Relaxed surfaces of BaRh5P2 (Immm)

Miller indices refer to the conventional cell with roughly a = 3.9 Å, b = 6.8 Å, c = 10.0 Å. A slab's termination, or an adsorbate's site, needn't be the most stable one. Unless it was free, the lattice is the bulk crystal's, which may come from another functional.

A (103) slab (3 Ba, 6 P and 15 Rh atoms), relaxed in r2SCAN:
24
Lattice="6.7688 0 0 -3.3844 7.6733 0 0 0 22.4464" pbc="T T F"
P 3.384 1.488 8.104
Ba 0 5.739 8.298
Rh 2.058 3.296 8.806
Rh 4.711 3.296 8.806
Rh 3.384 5.944 8.79
Rh 1.389 0.621 8.899
Rh 5.379 0.621 8.899
P 0 2.515 9.361
P 3.384 4.468 10.454
Rh -2.021 6.381 11.052
Rh 2.021 6.381 11.052
Rh 0 1.232 11.223
Ba 3.384 1.232 11.223
Rh -1.364 3.756 11.394
Rh 1.364 3.756 11.394
P 0 5.669 11.993
P 3.384 7.622 13.085
Rh 1.389 1.843 13.547
Rh 5.379 1.843 13.547
Rh -1.327 6.841 13.64
Rh 1.327 6.841 13.64
Rh 0 4.193 13.656
Ba 3.384 4.398 14.148
P 3.384 0.975 14.342

A (103) slab with H added as an adsorbate (3 Ba, 1 H, 6 P and 15 Rh atoms), relaxed in r2SCAN with the first 15 atoms held:
25
Lattice="6.7688 0 0 -3.3844 7.6733 0 0 0 22.4464" pbc="T T F"
P 3.384 1.488 6.854
Ba 0 5.739 7.048
Rh 3.384 5.944 7.54
Rh 1.389 0.621 7.649
Rh 5.379 0.621 7.649
Rh 2.058 3.296 7.556
Rh 4.711 3.296 7.556
P 0 2.515 8.111
P 3.384 4.468 9.204
Rh -2.021 6.381 9.802
Rh 2.021 6.381 9.802
Rh 0 1.232 9.973
Ba 3.384 1.232 9.973
Rh -1.364 3.756 10.144
Rh 1.364 3.756 10.144
P 0.005 5.651 10.712
P 3.344 7.662 11.856
Rh 1.364 1.869 12.277
Rh 5.351 1.886 12.288
Rh 1.28 6.889 12.388
Rh -0.071 4.272 12.455
Rh -1.373 6.872 12.478
Ba 3.298 4.426 12.94
P 3.354 1.053 13.087
H -0.832 5.481 13.457

A (103) slab with H added as an adsorbate (3 Ba, 1 H, 6 P and 15 Rh atoms), relaxed in r2SCAN with the first 15 atoms held:
25
Lattice="6.7688 0 0 -3.3844 7.6733 0 0 0 22.4464" pbc="T T F"
P 3.384 1.488 6.854
Ba 0 5.739 7.048
Rh 3.384 5.944 7.54
Rh 1.389 0.621 7.649
Rh 5.379 0.621 7.649
Rh 2.058 3.296 7.556
Rh 4.711 3.296 7.556
P 0 2.515 8.111
P 3.384 4.468 9.204
Rh -2.021 6.381 9.802
Rh 2.021 6.381 9.802
Rh 0 1.232 9.973
Ba 3.384 1.232 9.973
Rh -1.364 3.756 10.144
Rh 1.364 3.756 10.144
P 0 5.645 10.686
P 3.384 7.651 11.849
Rh 1.389 1.875 12.285
Rh 5.38 1.875 12.285
Rh 0 4.265 12.439
Rh -1.318 6.868 12.443
Rh 1.318 6.868 12.443
Ba 3.384 4.427 12.927
P 3.384 1.071 13.078
H 0 5.772 13.382

A (103) slab with CO added as an adsorbate (3 Ba, 1 C, 1 O, 6 P and 15 Rh atoms), relaxed in r2SCAN with the first 15 atoms held:
26
Lattice="6.7688 0 0 -3.3844 7.6733 0 0 0 22.4464" pbc="T T F"
P 3.384 1.488 6.854
Ba 0 5.739 7.048
Rh 3.384 5.944 7.54
Rh 1.389 0.621 7.649
Rh 5.379 0.621 7.649
Rh 2.058 3.296 7.556
Rh 4.711 3.296 7.556
P 0 2.515 8.111
P 3.384 4.468 9.204
Rh -2.021 6.381 9.802
Rh 2.021 6.381 9.802
Rh 0 1.232 9.973
Ba 3.384 1.232 9.973
Rh -1.364 3.756 10.144
Rh 1.364 3.756 10.144
P 0 5.612 10.667
P 3.384 7.408 11.707
Rh -1.323 6.676 12.36
Rh 1.322 6.676 12.36
Rh 1.36 1.642 12.456
Rh 5.409 1.642 12.456
Rh 0 4.181 12.498
Ba 3.384 4.233 13.107
P 3.384 0.763 13.152
C 0 2.52 13.703
O 0 2.705 14.889

A (103) slab with CO added as an adsorbate (3 Ba, 1 C, 1 O, 6 P and 15 Rh atoms), relaxed in r2SCAN with the first 15 atoms held:
26
Lattice="6.7688 0 0 -3.3844 7.6733 0 0 0 22.4464" pbc="T T F"
P 3.384 1.488 6.854
Ba 0 5.739 7.048
Rh 3.384 5.944 7.54
Rh 1.389 0.621 7.649
Rh 5.379 0.621 7.649
Rh 2.058 3.296 7.556
Rh 4.711 3.296 7.556
P 0 2.515 8.111
P 3.384 4.468 9.204
Rh -2.021 6.381 9.802
Rh 2.021 6.381 9.802
Rh 0 1.232 9.973
Ba 3.384 1.232 9.973
Rh -1.364 3.756 10.144
Rh 1.364 3.756 10.144
P 0.018 5.635 10.662
P 3.322 7.655 11.856
Rh 1.354 1.842 12.289
Rh 5.345 1.925 12.273
Rh 1.253 6.937 12.373
Rh -0.121 4.363 12.505
Rh -1.388 6.848 12.52
P 3.357 1.101 13.083
Ba 3.136 4.43 13.146
C -0.965 5.437 13.9
O -1.357 5.319 15.019

A (103) slab with CO added as an adsorbate (3 Ba, 1 C, 1 O, 6 P and 15 Rh atoms), relaxed in r2SCAN with the first 15 atoms held:
26
Lattice="6.7688 0 0 -3.3844 7.6733 0 0 0 22.4464" pbc="T T F"
P 3.384 1.488 6.854
Ba 0 5.739 7.048
Rh 3.384 5.944 7.54
Rh 1.389 0.621 7.649
Rh 5.379 0.621 7.649
Rh 2.058 3.296 7.556
Rh 4.711 3.296 7.556
P 0 2.515 8.111
P 3.384 4.468 9.204
Rh -2.021 6.381 9.802
Rh 2.021 6.381 9.802
Rh 0 1.232 9.973
Ba 3.384 1.232 9.973
Rh -1.364 3.756 10.144
Rh 1.364 3.756 10.144
P 0 5.609 10.718
P 3.384 7.553 11.801
Rh 1.386 1.746 12.319
Rh 5.383 1.746 12.319
Rh -1.329 6.764 12.381
Rh 1.329 6.764 12.381
Rh 0 4.14 12.548
P 3.384 0.887 13.084
Ba 3.384 4.317 13.064
C 0 4.268 14.379
O 0 4.379 15.533

A (103) slab (3 Ba, 6 P and 15 Rh atoms), relaxed in HSE06+D4 with the first 15 atoms held:
24
Lattice="6.7688 0 0 -3.3844 7.6733 0 0 0 22.4464" pbc="T T F"
P 3.384 1.488 6.854
Ba 0 5.739 7.048
Rh 3.384 5.944 7.54
Rh 1.389 0.621 7.649
Rh 5.379 0.621 7.649
Rh 2.058 3.296 7.556
Rh 4.711 3.296 7.556
P 0 2.515 8.111
P 3.384 4.468 9.204
Rh -2.021 6.381 9.802
Rh 2.021 6.381 9.802
Rh 0 1.232 9.973
Ba 3.384 1.232 9.973
Rh -1.364 3.756 10.144
Rh 1.364 3.756 10.144
P 0 5.644 10.688
P 3.384 7.621 11.78
Rh 1.417 1.816 12.267
Rh 5.352 1.816 12.267
Rh -1.325 6.837 12.34
Rh 1.325 6.837 12.34
Rh 0 4.22 12.376
Ba 3.384 4.381 12.724
P 3.384 0.957 13.015

A (103) slab with H added as an adsorbate (3 Ba, 1 H, 6 P and 15 Rh atoms), relaxed in HSE06+D4 with the first 15 atoms held:
25
Lattice="6.7688 0 0 -3.3844 7.6733 0 0 0 22.4464" pbc="T T F"
P 3.384 1.488 6.854
Ba 0 5.739 7.048
Rh 3.384 5.944 7.54
Rh 1.389 0.621 7.649
Rh 5.379 0.621 7.649
Rh 2.058 3.296 7.556
Rh 4.711 3.296 7.556
P 0 2.515 8.111
P 3.384 4.468 9.204
Rh -2.021 6.381 9.802
Rh 2.021 6.381 9.802
Rh 0 1.232 9.973
Ba 3.384 1.232 9.973
Rh -1.364 3.756 10.144
Rh 1.364 3.756 10.144
P 0 5.632 10.634
P 3.384 7.563 11.756
Rh 1.404 1.749 12.341
Rh 5.365 1.749 12.341
Rh -1.32 6.794 12.314
Rh 1.32 6.794 12.314
Rh 0 4.323 12.429
Ba 3.384 4.333 12.754
P 3.384 0.9 13.023
H 0 2.653 13.01

A (103) slab with CO added as an adsorbate (3 Ba, 1 C, 1 O, 6 P and 15 Rh atoms), relaxed in HSE06+D4 with the first 15 atoms held:
26
Lattice="6.7688 0 0 -3.3844 7.6733 0 0 0 22.4464" pbc="T T F"
P 3.384 1.488 6.854
Ba 0 5.739 7.048
Rh 3.384 5.944 7.54
Rh 1.389 0.621 7.649
Rh 5.379 0.621 7.649
Rh 2.058 3.296 7.556
Rh 4.711 3.296 7.556
P 0 2.515 8.111
P 3.384 4.468 9.204
Rh -2.021 6.381 9.802
Rh 2.021 6.381 9.802
Rh 0 1.232 9.973
Ba 3.384 1.232 9.973
Rh -1.364 3.756 10.144
Rh 1.364 3.756 10.144
P 0 5.624 10.648
P 3.384 7.435 11.66
Rh -1.318 6.761 12.314
Rh 1.318 6.761 12.314
Rh 1.361 1.695 12.387
Rh 5.407 1.695 12.387
Rh 0 4.255 12.458
Ba 3.384 4.279 12.888
P 3.384 0.841 13.093
C 0 2.535 13.607
O 0 2.772 14.773
